Relaxed crystal structures

PtAu2 (P-3m1), relaxed in r2SCAN+D4:
{"group": "P-3m1", "cell": {"a": 2.846, "c": 7.056}, "sites": [["Pt", "1a", 0, 0, 0], ["Au", "2d", "1/3", "2/3", 0.3305]]}

Pt2B (P-3m1), relaxed in r2SCAN+D4:
{"group": "P-3m1", "cell": {"a": 3.262, "c": 4.249}, "sites": [["B", "1a", 0, 0, 0], ["Pt", "2d", "1/3", "2/3", 0.249]]}

Pt2Cu (P-3m1), relaxed in r2SCAN+D4:
{"group": "P-3m1", "cell": {"a": 2.719, "c": 6.594}, "sites": [["Cu", "1a", 0, 0, 0], ["Pt", "2d", "1/3", "2/3", 0.3177]]}

LiPt2 (P-3m1), relaxed in r2SCAN+D4:
{"group": "P-3m1", "cell": {"a": 2.679, "c": 6.878}, "sites": [["Li", "1a", 0, 0, 0], ["Pt", "2d", "1/3", "2/3", 0.3084]]}

Ir2Zn (P-3m1), relaxed in r2SCAN+rVV10:
{"group": "P-3m1", "cell": {"a": 2.719, "c": 6.484}, "sites": [["Zn", "1a", 0, 0, 0], ["Ir", "2d", "1/3", "2/3", 0.3317]]}

Pt2Ag (P-3m1), relaxed in r2SCAN+D4:
{"group": "P-3m1", "cell": {"a": 2.762, "c": 7.086}, "sites": [["Ag", "1a", 0, 0, 0], ["Pt", "2d", "1/3", "2/3", 0.334]]}
